Relaxed surfaces of Sc2AgTe (Cmcm)

Miller indices refer to the conventional cell with roughly a = 3.9 Å, b = 22.5 Å, c = 4.2 Å. A slab's termination, or an adsorbate's site, needn't be the most stable one. Unless it was free, the lattice is the bulk crystal's, which may come from another functional.

A (010) slab (2 Ag, 4 Sc and 2 Te atoms), relaxed in r2SCAN:
8
Lattice="3.9349 0 0 0 4.1393 0 0 0 23.7332" pbc="T T F"
Te 0 1.035 7.323
Sc 1.967 3.104 8.14
Sc 0 1.035 10.371
Ag 1.967 3.104 10.92
Ag 1.967 1.035 12.813
Sc 0 3.104 13.362
Sc 1.967 1.035 15.593
Te 0 3.104 16.41

A (010) slab (2 Ag, 4 Sc and 2 Te atoms), relaxed in RPBE:
8
Lattice="3.9697 0 0 0 4.2197 0 0 0 23.8956" pbc="T T F"
Te 0 1.055 7.322
Sc 1.985 3.165 8.17
Sc 0 1.055 10.399
Ag 1.985 3.165 10.993
Ag 1.985 1.055 12.903
Sc 0 3.165 13.496
Sc 1.985 1.055 15.726
Te 0 3.165 16.573

A (010) slab with CO added as an adsorbate (4 Ag, 1 C, 1 O, 8 Sc and 4 Te atoms), relaxed in RPBE with the first 10 atoms held:
18
Lattice="3.9697 4.2197 0 -3.9697 4.2197 0 0 0 23.8956" pbc="T T F"
Te 0 1.055 6.072
Te 0 5.275 6.072
Sc -1.985 3.165 6.92
Sc 1.985 3.165 6.92
Sc 0 1.055 9.149
Sc 0 5.275 9.149
Ag -1.985 3.165 9.743
Ag 1.985 3.165 9.743
Ag -1.985 5.275 11.653
Ag 1.985 5.275 11.653
Sc -0.002 3.164 12.249
Sc 0.002 7.385 12.249
Sc 1.984 5.278 14.453
Sc -1.986 5.275 14.623
Te 0 3.168 15.269
Te -0.002 7.387 15.27
C -1.984 5.274 16.934
O -1.983 5.275 18.086
